Relaxed structures from a DFT study of interstitial H in amorphous In-Ga-Zn oxide (In:Ga:Zn = 1:4:1)

They can include metastable forms and reference structures, such as a clean host or a free molecule. Learned potentials proposed many of the starting structures, and made any amorphous part.

A periodic cell (Ga48HIn12O102Zn12, charge -1), relaxed in HSE06:
175
Lattice="12.8856 0 0 0 12.8856 0 0 0 12.8856" pbc="T T T"
Ga 5.515 3.194 0.011
O 9.715 4.412 0.148
Ga 1.987 7.985 0.094
O 12.172 3.033 0.239
In 1.966 3.472 0.164
O 4.532 12.2 0.291
O 7.368 3.394 0.404
Ga 6.281 0.14 0.46
Ga 9.035 2.577 0.641
O 4.004 4.168 0.587
O 3.552 6.83 0.683
O 5.76 8.412 0.716
O 8.45 0.769 0.811
Ga 1.727 10.894 0.817
O 2.854 9.427 0.87
O 5.418 1.65 1.091
Ga 11.43 11.692 1.056
O 12.349 0.405 1.241
Ga 10.214 6.054 1.227
O 0.616 7.674 1.305
O 12.803 10.454 1.315
O 8.191 8.984 1.385
Zn 6.465 10.029 1.647
Ga 7.365 7.272 1.69
O 6.895 11.837 1.736
O 10.838 7.889 1.757
In 3.756 0.676 1.895
O 1.592 4.709 1.905
Ga 4.217 8.345 1.876
O 9.91 11.26 1.944
O 2.135 2.053 1.97
O 2.087 12.27 1.961
Ga 11.694 3.243 2.06
O 11.564 5.075 2.106
O 10.076 2.426 2.188
Zn 3.491 5.505 2.219
Ga 8.557 12.464 2.213
Zn 0.284 6.093 2.316
O 8.754 6.058 2.394
Ga 0.799 0.715 2.519
Zn 9.779 9.36 2.719
O 6.003 6.762 2.78
O 5.034 9.698 2.859
In 12.858 9.042 2.985
O 3.281 7.369 3.147
O 0.018 2.441 3.257
Ga 1.705 3.447 3.291
O 8.465 0.221 3.921
O 4.18 1.23 3.889
O 6.19 3.885 3.905
O 3.403 4.093 3.898
Zn 9.773 1.727 3.988
O 8.775 8.303 4.02
O 11.306 9.941 3.982
Ga 9.265 6.584 4.077
O 0.248 7.221 4.109
O 1.588 9.669 4.145
O 0.818 0.093 4.318
H 0.551 5.492 4.411
Ga 4.878 2.817 4.544
Ga 6.131 6.62 4.552
O 0.947 4.64 4.651
Ga 2.308 7.83 4.726
In 4.882 10.033 4.81
O 3.562 11.657 4.846
O 9.28 3.387 4.902
Ga 1.745 11.424 4.876
O 11.076 0.784 5.011
Ga 7.574 3.909 4.992
O 10.707 6.032 5.002
Ga 2.989 5.478 5.24
O 7.809 5.868 5.184
Ga 4.751 0.132 5.38
Ga 12.78 1.47 5.417
O 6.116 11.617 5.417
Ga 7.851 12.153 5.376
O 6.226 8.319 5.452
O 6.092 1.451 5.592
O 8.906 10.641 5.608
Zn 8.086 8.901 5.714
Ga 10.774 10.291 5.679
O 4.918 5.894 5.804
Ga 12.232 7.197 5.771
O 11.883 3.188 5.937
Ga 10.521 4.387 5.929
O 3.628 8.803 5.921
O 1.489 2.428 6.028
O 4.3 3.318 6.34
Ga 0.557 4.073 6.539
O 11.222 8.603 6.481
O 1.088 7.902 6.653
O 1.342 11.182 6.672
O 7.106 3.82 6.804
In 10.475 0.416 6.927
O 12.407 5.721 6.888
O 8.373 0.213 6.973
O 3.784 0.645 7.027
O 2.258 4.931 6.969
Ga 2.966 2.316 7.115
Ga 8.214 5.948 7.146
O 11.201 11.383 7.066
Zn 6.922 1.906 7.216
Ga 5.431 4.581 7.158
In 5.144 7.75 7.183
O 8.671 7.738 7.204
O 12.537 0.875 7.37
In 2.3 9.535 7.415
O 9.64 4.872 7.5
Ga 1.819 6.56 7.707
O 6.488 6.176 7.849
Ga 10.287 8.18 8.005
O 4.03 10.814 7.971
Zn 0.082 11.862 8.009
O 3.406 7.405 8.266
O 0.005 3.744 8.397
Ga 3.343 12.444 8.429
O 10.298 1.922 8.515
O 6.277 9.054 8.559
Ga 12.132 2.14 8.667
Ga 11.998 5.4 8.748
Ga 8.038 12.728 8.785
O 2.783 2.435 9.009
O 5.132 4.327 8.966
O 9.504 9.507 9.048
O 7.305 1.597 9.149
O 11.019 6.956 9.122
O 6.4 12.055 9.055
O 0.822 6.171 9.218
Ga 5.398 10.556 9.161
O 1.705 12.676 9.175
Ga 7.866 8.742 9.484
O 2.084 9.509 9.46
O 12.436 10.946 9.752
In 9.307 3.017 9.908
Ga 4.009 3.373 10.05
In 6.417 5.757 9.964
O 8.14 7.02 9.97
O 9.314 12.33 9.968
Zn 3.398 8.205 10.074
O 4.188 12.875 10.147
Ga 1.721 1.309 10.22
Ga 5.899 0.843 10.307
O 12.729 1.543 10.323
O 11.008 4.478 10.285
In 10.54 10.737 10.446
Zn 9.825 6.22 10.498
O 8.168 4.546 10.569
Ga 0.998 10.309 10.65
Ga 1.607 5.686 10.747
O 4.997 7.17 10.809
O 4.61 10.161 10.822
O 3.194 4.735 10.988
O 5.192 2.431 11.119
O 7.475 9.396 11.222
O 2.376 7.196 11.382
O 6.911 0.116 11.64
Ga 3.814 11.696 11.587
O 9.788 1.988 11.742
Zn 5.679 8.768 11.746
Zn 8.9 0.163 11.786
O 2.231 1.855 11.842
O 0.595 9.057 11.933
O 10.233 9.26 11.945
O 1.985 11.411 11.887
O 0.617 4.836 11.976
O 5.965 5.062 11.993
Ga 11.63 4.565 12.082
Ga 4.273 5.898 12.144
In 11.804 1.212 12.153
O 10.895 12.154 12.189
O 11.035 6.395 12.311
Ga 7.906 4.929 12.404
Ga 8.586 8.649 12.474
O 8.141 6.779 12.864
In 11.85 8.29 12.857

A periodic cell (Ga48HIn12O102Zn12, charge -1), relaxed in r2SCAN:
175
Lattice="12.8856 0 0 0 12.8856 0 0 0 12.8856" pbc="T T T"
In 1.826 3.419 0.134
O 9.741 4.439 0.14
O 8.147 6.835 0.147
Ga 1.858 8.125 0.119
O 12.198 3.06 0.229
O 4.379 12.231 0.218
Ga 6.13 0.081 0.364
O 7.36 3.431 0.421
O 3.939 4.055 0.506
Ga 9.04 2.614 0.604
O 8.563 0.795 0.747
Ga 1.533 11.035 0.686
O 5.59 8.883 0.828
O 2.654 9.612 0.78
O 3.696 6.681 0.952
Ga 11.305 11.743 0.967
O 5.397 1.637 1.057
O 12.274 0.423 1.198
Ga 10.281 6.045 1.238
O 12.641 10.449 1.157
O 0.577 7.645 1.347
O 8.139 9.088 1.443
O 6.838 11.867 1.633
O 10.747 7.914 1.744
In 3.681 0.701 1.856
O 1.536 4.644 1.876
O 9.834 11.287 1.895
O 1.972 12.292 1.921
O 2.049 2.041 1.969
Ga 4.67 7.835 1.971
Ga 11.67 3.302 2.057
Zn 3.475 5.129 2.148
O 11.639 5.127 2.129
Ga 7.758 7.345 2.064
Zn 6.425 10.081 2.14
Ga 8.48 12.501 2.144
O 10.035 2.519 2.202
H 3.127 9.423 2.241
Ga 0.705 0.73 2.504
O 8.86 5.85 2.481
Zn 0.41 6.046 2.676
Zn 9.73 9.437 2.708
O 6.075 6.835 2.767
In 12.741 9.096 2.898
O 3.581 8.922 2.997
O 12.807 2.431 3.27
Ga 1.606 3.414 3.323
O 4.25 1.218 3.828
O 3.466 3.921 3.766
O 8.684 8.09 3.815
O 8.453 0.187 3.888
Zn 9.793 1.666 3.925
O 3.033 6.644 3.94
O 11.191 9.964 3.94
O 6.135 4.159 4.048
O 0.2 7.396 4.066
O 1.4 9.852 4.119
Ga 9.344 6.421 4.167
O 0.834 0.16 4.319
In 5.124 10.056 4.4
Ga 4.893 2.82 4.511
O 1.112 4.703 4.603
Ga 6.097 6.268 4.554
Ga 2.377 8.261 4.582
O 3.64 11.647 4.654
Ga 1.818 11.534 4.849
O 11.079 0.789 5.005
O 9.249 3.24 5.001
Ga 7.552 3.777 5.097
Ga 2.973 5.231 5.112
O 10.77 5.942 5.118
O 7.871 5.744 5.223
Ga 4.802 0.119 5.306
O 6.272 8.058 5.343
Ga 7.879 12.085 5.347
Ga 12.776 1.492 5.423
O 6.164 1.591 5.463
O 8.881 10.52 5.54
Zn 8.033 8.794 5.564
O 6.128 11.679 5.561
Ga 12.308 7.199 5.71
Ga 10.77 10.276 5.673
O 3.757 8.962 5.767
O 11.918 3.236 5.933
O 4.785 5.85 5.851
O 1.492 2.439 6.029
Ga 10.458 4.28 6.01
O 4.263 3.315 6.307
Ga 0.604 4.178 6.407
O 1.349 7.916 6.396
O 11.32 8.615 6.471
O 1.471 11.277 6.669
O 8.373 0.183 6.93
In 10.466 0.444 6.935
O 7.053 3.821 6.891
O 2.333 5.05 6.886
O 12.609 5.868 6.94
O 3.848 0.642 6.96
O 11.206 11.395 7.027
Ga 2.963 2.281 7.093
O 8.753 7.682 7.057
In 5.163 7.798 7.073
Zn 6.839 1.883 7.199
Ga 5.361 4.598 7.191
Ga 8.2 5.924 7.181
O 12.541 0.9 7.349
In 2.417 9.566 7.358
O 9.611 4.807 7.589
Ga 1.855 6.63 7.669
O 6.479 6.206 7.854
Zn 0.092 11.87 7.949
Ga 10.289 8.188 7.952
O 4.045 10.824 7.957
O 3.451 7.505 8.24
O 0.072 3.826 8.347
Ga 3.318 12.444 8.349
O 10.322 2.006 8.451
O 6.287 9.062 8.536
Ga 12.167 2.227 8.604
Ga 7.998 12.728 8.732
Ga 12.09 5.472 8.762
O 2.777 2.434 8.979
O 5.089 4.376 8.988
O 9.468 9.517 8.988
O 7.237 1.591 9.079
O 11.039 6.993 9.1
Ga 5.39 10.543 9.149
O 6.372 12.051 9.073
O 1.676 12.688 9.09
O 0.905 6.314 9.241
O 2.043 9.445 9.414
Ga 7.842 8.787 9.524
O 12.379 10.921 9.656
In 9.332 3.161 9.812
O 9.297 12.379 9.906
Ga 3.974 3.387 10.046
In 6.398 5.812 9.981
O 8.155 7.062 9.974
O 4.121 0.017 10.093
Zn 3.423 8.238 10.103
Ga 5.851 0.839 10.249
Ga 1.709 1.289 10.179
O 12.727 1.596 10.266
O 11.04 4.539 10.251
In 10.486 10.751 10.408
Zn 9.851 6.301 10.513
O 8.151 4.611 10.61
Ga 0.922 10.263 10.556
Ga 1.64 5.774 10.779
O 4.515 10.175 10.782
O 5.022 7.255 10.895
O 3.196 4.783 10.959
O 5.175 2.433 11.081
O 7.411 9.44 11.245
Ga 3.68 11.713 11.509
O 6.878 0.154 11.604
O 2.543 7.168 11.6
Zn 8.864 0.239 11.715
O 9.779 2.063 11.658
O 1.821 11.487 11.746
O 2.212 1.812 11.816
O 0.526 8.943 11.793
O 0.601 4.864 11.914
Zn 5.604 8.911 11.851
O 10.146 9.29 11.942
O 5.936 5.089 12.02
In 11.767 1.257 12.084
Ga 11.626 4.597 12.058
O 10.859 12.192 12.09
Ga 4.238 5.933 12.171
O 11.023 6.426 12.282
Ga 7.883 5.007 12.461
Ga 8.493 8.697 12.534
Ga 5.516 3.174 12.844
In 11.782 8.331 12.856

A periodic cell (Ga48HIn12O102Zn12, charge -1), relaxed in HSE06:
175
Lattice="12.8856 0 0 0 12.8856 0 0 0 12.8856" pbc="T T T"
In 1.838 3.416 0.135
O 9.731 4.438 0.135
Ga 1.798 8.176 0.087
O 12.185 3.06 0.217
O 8.15 6.82 0.154
O 4.358 12.221 0.213
Ga 6.102 0.046 0.36
O 7.359 3.415 0.41
O 3.946 3.994 0.492
Ga 9.044 2.614 0.61
O 8.621 0.79 0.749
Ga 1.537 11.058 0.694
O 5.574 8.884 0.829
O 2.628 9.616 0.784
O 3.776 6.615 0.96
Ga 11.313 11.751 0.967
O 5.396 1.608 1.051
O 12.279 0.431 1.196
Ga 10.266 6.033 1.228
O 12.655 10.468 1.176
O 0.553 7.675 1.338
O 8.127 9.074 1.449
O 6.858 11.858 1.61
O 10.704 7.896 1.709
In 3.677 0.722 1.862
O 1.552 4.651 1.867
O 9.846 11.282 1.891
O 1.978 12.319 1.916
O 2.05 2.05 1.972
Ga 11.67 3.307 2.044
Ga 4.676 7.823 1.97
Zn 3.516 5.067 2.123
O 11.646 5.129 2.095
Ga 7.77 7.336 2.077
Zn 6.416 10.081 2.135
Ga 8.491 12.494 2.133
O 10.034 2.539 2.207
H 3.123 9.404 2.238
Ga 0.703 0.745 2.507
O 8.863 5.842 2.49
Zn 0.41 6.062 2.651
Zn 9.742 9.425 2.701
O 6.088 6.852 2.788
In 12.772 9.12 2.909
O 3.581 8.908 2.983
O 12.811 2.444 3.253
Ga 1.601 3.43 3.313
O 4.254 1.227 3.824
O 3.465 3.927 3.771
O 8.697 8.079 3.817
O 8.459 0.174 3.879
Zn 9.78 1.676 3.926
O 11.205 9.957 3.934
O 3.017 6.665 3.97
O 6.133 4.158 4.055
O 0.157 7.403 4.05
O 1.422 9.86 4.124
Ga 9.346 6.411 4.17
O 0.826 0.169 4.322
In 5.12 10.082 4.402
Ga 4.892 2.825 4.519
O 1.117 4.695 4.604
Ga 6.102 6.283 4.57
Ga 2.407 8.283 4.605
O 3.636 11.664 4.665
Ga 1.818 11.547 4.86
O 11.073 0.818 5.019
O 9.237 3.248 5.002
Ga 7.546 3.791 5.104
Ga 2.965 5.24 5.106
O 10.763 5.936 5.129
O 7.871 5.747 5.229
Ga 4.802 0.131 5.307
Ga 7.882 12.083 5.343
Ga 12.772 1.5 5.435
O 6.278 8.049 5.369
O 6.151 1.59 5.462
O 8.883 10.519 5.523
Zn 8.037 8.79 5.559
O 6.13 11.696 5.558
Ga 12.295 7.199 5.697
Ga 10.768 10.273 5.661
O 3.778 8.987 5.778
O 11.919 3.25 5.931
O 4.791 5.849 5.855
Ga 10.448 4.275 6.012
O 1.481 2.439 6.057
O 4.262 3.313 6.314
Ga 0.605 4.185 6.403
O 1.366 7.937 6.389
O 11.314 8.615 6.468
O 1.468 11.268 6.672
O 8.384 0.159 6.938
In 10.462 0.445 6.933
O 7.04 3.814 6.887
O 2.333 5.061 6.877
O 12.638 5.894 6.94
O 3.843 0.647 6.97
O 11.204 11.405 6.999
Ga 2.962 2.286 7.101
O 8.759 7.688 7.063
In 5.165 7.793 7.08
Zn 6.823 1.883 7.198
Ga 5.36 4.6 7.19
Ga 8.203 5.938 7.182
O 12.522 0.904 7.354
In 2.421 9.573 7.363
O 9.6 4.811 7.577
Ga 1.85 6.639 7.657
O 6.484 6.201 7.856
Zn 0.085 11.872 7.942
Ga 10.293 8.192 7.954
O 4.032 10.827 7.98
O 3.448 7.519 8.23
O 0.053 3.833 8.334
Ga 3.32 12.453 8.36
O 10.312 2.014 8.457
O 6.282 9.045 8.549
Ga 12.156 2.234 8.6
Ga 7.988 12.713 8.735
Ga 12.113 5.485 8.759
O 2.783 2.447 8.987
O 5.089 4.388 8.987
O 9.472 9.503 9.008
O 7.191 1.55 9.064
O 11.047 6.989 9.087
O 6.39 12.003 9.111
O 1.679 12.709 9.091
O 0.928 6.302 9.245
Ga 5.383 10.523 9.155
O 2.021 9.441 9.409
Ga 7.842 8.775 9.53
O 12.363 10.926 9.654
In 9.381 3.18 9.839
O 9.284 12.365 9.915
Ga 3.982 3.401 10.05
In 6.408 5.803 9.976
O 8.157 7.049 9.969
Zn 3.414 8.236 10.101
O 4.13 12.881 10.098
Ga 1.695 1.312 10.172
Ga 5.847 0.822 10.254
O 12.716 1.608 10.263
O 11.061 4.546 10.255
In 10.48 10.754 10.415
Zn 9.864 6.304 10.505
Ga 0.904 10.268 10.547
O 8.16 4.599 10.605
Ga 1.654 5.784 10.796
O 4.501 10.154 10.783
O 5.022 7.239 10.891
O 3.213 4.803 10.965
O 5.168 2.423 11.071
O 7.411 9.407 11.253
Ga 3.671 11.695 11.504
O 6.873 0.167 11.619
O 2.534 7.188 11.624
Zn 8.861 0.247 11.715
O 9.789 2.066 11.656
O 1.818 11.468 11.745
O 2.182 1.819 11.813
O 0.474 8.955 11.782
O 0.619 4.855 11.915
Zn 5.603 8.896 11.852
O 10.134 9.293 11.942
O 5.948 5.073 12.002
In 11.766 1.257 12.081
Ga 11.645 4.603 12.061
O 10.886 12.192 12.087
Ga 4.269 5.934 12.163
O 11.028 6.417 12.273
Ga 7.881 4.994 12.455
Ga 8.491 8.684 12.549
Ga 5.523 3.14 12.832
In 11.75 8.323 12.857

A periodic cell (Ga48In12O102Zn12), relaxed in r2SCAN:
174
Lattice="12.8856 0 0 0 12.8856 0 0 0 12.8856" pbc="T T T"
In 1.81 3.373 0.138
O 9.732 4.407 0.142
In 11.873 8.292 0.066
Ga 1.898 7.891 0.182
O 12.17 3.046 0.257
O 7.362 3.414 0.335
O 4.56 12.197 0.285
O 3.92 4.18 0.433
Ga 6.308 0.238 0.473
Ga 9.018 2.6 0.625
O 5.69 8.86 0.642
O 8.318 0.801 0.811
O 2.811 9.368 0.834
Ga 1.676 10.835 0.825
O 3.678 6.814 0.915
O 5.365 1.719 1.037
Ga 11.366 11.676 1.007
O 12.323 0.365 1.199
O 8.269 8.997 1.237
O 12.71 10.387 1.214
Zn 6.744 10.222 1.268
Ga 10.415 5.989 1.364
O 0.636 7.553 1.463
Ga 4.303 8.375 1.685
In 3.722 0.647 1.825
O 1.538 4.618 1.84
Ga 7.585 7.301 1.772
O 2.08 1.98 1.935
O 10.878 7.99 1.922
O 9.813 11.321 1.896
O 6.806 11.917 1.886
O 2.05 12.207 1.959
Ga 11.684 3.231 2.088
Zn 3.457 5.274 2.136
O 10.058 2.381 2.164
Ga 8.53 12.576 2.265
O 11.613 5.03 2.382
O 8.856 6.048 2.404
Ga 0.758 0.663 2.496
O 6.024 7.003 2.674
Zn 9.723 9.477 2.731
Zn 0.43 5.966 2.871
In 12.656 9.006 2.979
O 12.86 2.37 3.275
Ga 1.667 3.373 3.271
O 4.071 9.065 3.314
O 3.496 3.929 3.698
O 4.242 1.163 3.809
O 6.225 3.883 3.786
O 2.963 6.643 3.778
O 8.594 8.347 3.88
O 8.452 0.342 3.953
Zn 9.796 1.836 4.027
O 1.461 9.851 3.988
O 11.211 10.101 3.981
Ga 9.266 6.676 4.095
O 0.306 7.42 4.222
O 0.803 0.124 4.31
Ga 2.523 8.341 4.312
Ga 4.937 2.77 4.431
O 1.118 4.693 4.521
Ga 6.032 6.701 4.455
O 3.557 11.653 4.849
O 9.321 3.52 4.89
Ga 7.594 3.977 4.892
In 4.897 10.067 4.888
Ga 1.72 11.499 4.864
O 11.055 0.803 5.003
Ga 2.981 5.248 5.018
O 7.724 5.952 5.095
O 10.667 6.187 5.067
Ga 4.75 0.148 5.348
Ga 12.758 1.525 5.37
O 6.179 8.38 5.427
O 6.132 11.648 5.355
Ga 7.867 12.21 5.366
O 6.076 1.484 5.589
O 8.881 10.676 5.61
O 4.811 5.924 5.673
Zn 8.063 8.948 5.666
Ga 10.77 10.38 5.712
Ga 12.334 7.284 5.838
O 11.876 3.262 5.876
O 3.505 8.797 5.923
O 1.488 2.454 5.959
Ga 10.558 4.529 5.974
O 4.213 3.359 6.201
Ga 0.585 4.172 6.338
O 11.223 8.68 6.458
O 1.291 11.212 6.649
O 7.068 3.877 6.695
O 2.285 5.116 6.783
O 12.344 5.711 6.85
O 1.033 7.929 6.814
O 8.353 0.277 6.948
In 10.482 0.488 6.944
O 3.786 0.643 6.987
Ga 2.945 2.295 7.046
Ga 5.363 4.596 7.036
Ga 8.097 5.986 7.045
O 11.162 11.435 7.141
Zn 6.956 1.976 7.19
In 5.086 7.778 7.156
O 8.618 7.776 7.152
O 12.561 0.934 7.346
In 2.212 9.568 7.448
O 9.529 4.96 7.524
Ga 1.889 6.613 7.737
O 6.379 6.192 7.766
Ga 10.283 8.183 7.939
O 4 10.817 7.907
Zn 0.064 11.918 8.027
O 0.135 3.796 8.323
O 3.469 7.364 8.349
Ga 3.321 12.455 8.397
O 10.325 2.012 8.453
O 6.247 9.102 8.487
Ga 12.166 2.244 8.62
Ga 12.112 5.418 8.749
Ga 8.039 12.705 8.737
O 5.175 4.211 8.842
O 2.765 2.389 8.943
O 11.005 6.931 9.043
O 9.487 9.498 8.989
O 6.363 12.104 8.996
O 7.367 1.608 9.146
Ga 5.357 10.585 9.122
O 1.678 12.644 9.148
O 0.873 6.248 9.236
Ga 7.843 8.725 9.37
O 2.114 9.447 9.512
Zn 9.565 5.844 9.778
O 12.457 10.901 9.758
In 9.172 2.833 9.91
In 6.297 5.72 9.909
O 8.016 6.987 9.874
O 9.325 12.34 9.916
Ga 4.027 3.305 9.952
O 4.159 12.86 10.126
Ga 1.69 1.287 10.184
O 11.012 4.462 10.21
Zn 3.375 8.155 10.164
Ga 5.897 0.787 10.286
O 12.705 1.563 10.28
In 10.532 10.702 10.4
O 8.148 4.51 10.496
Ga 1.658 5.598 10.704
Ga 0.991 10.235 10.684
O 3.275 4.729 10.803
O 4.611 10.195 10.787
O 4.99 7.195 10.859
O 5.211 2.393 11.048
O 7.527 9.384 11.138
O 6.908 0.045 11.631
O 2.503 6.994 11.581
Zn 5.727 8.808 11.632
Ga 3.789 11.697 11.591
Zn 8.896 0.099 11.785
O 2.214 1.757 11.83
O 9.757 1.942 11.755
O 0.598 4.673 11.789
O 5.935 5.042 11.938
O 0.637 8.89 11.906
O 10.291 9.201 11.903
O 1.961 11.366 11.898
Ga 11.593 4.588 12.021
In 11.802 1.22 12.13
Ga 4.207 5.872 12.163
O 10.819 12.152 12.15
Ga 8.648 8.513 12.314
Ga 7.94 4.958 12.355
O 11.223 6.347 12.588
Ga 5.5 3.229 12.798
O 8.033 6.784 12.841
